Relaxed crystal structures

CsFeS2 (I-42d), relaxed in PBE:
{"group": "I-42d", "cell": {"a": 7.048, "c": 9.262}, "sites": [["Cs", "4a", 0, 0, 0], ["Fe", "4b", 0, 0, 0.5], ["S", "8d", 0.4041, 0.25, 0.125]]}

KFeS2 (I-4m2), relaxed in PBE:
{"group": "I-4m2", "cell": {"a": 3.741, "c": 12.908}, "sites": [["K", "2a", 0, 0, 0], ["Fe", "2c", 0, 0.5, 0.25], ["S", "4e", 0, 0, 0.3453]]}

LiFeS2 (I-42d), relaxed in PBE:
{"group": "I-42d", "cell": {"a": 5.532, "c": 10.254}, "sites": [["Li", "4a", 0, 0, 0], ["Fe", "4b", 0, 0, 0.5], ["S", "8d", 0.2885, 0.25, 0.125]]}

CsFeSe2 (Immm), relaxed in PBE:
{"group": "Immm", "cell": {"a": 5.551, "b": 7.47, "c": 12.886}, "sites": [["Cs", "4i", 0, 0, 0.3296], ["Fe", "4e", 0.2488, 0, 0], ["Se", "4g", 0, 0.2535, 0], ["Se", "4j", 0.5, 0, 0.1475]]}

Cs2Mn4S5 (C2/m), relaxed in PBE:
{"group": "C2/m", "cell": {"a": 20.152, "b": 4.008, "c": 9.909, "beta": 133.83}, "sites": [["Cs", "4i", 0.5802, 0, 0.3767], ["Mn", "4i", 0.2846, 0, 0.9622], ["Mn", "4i", 0.8589, 0, 0.8935], ["S", "4i", 0.8615, 0, 0.1403], ["S", "4i", 0.2783, 0, 0.7247], ["S", "2a", 0, 0, 0]]}
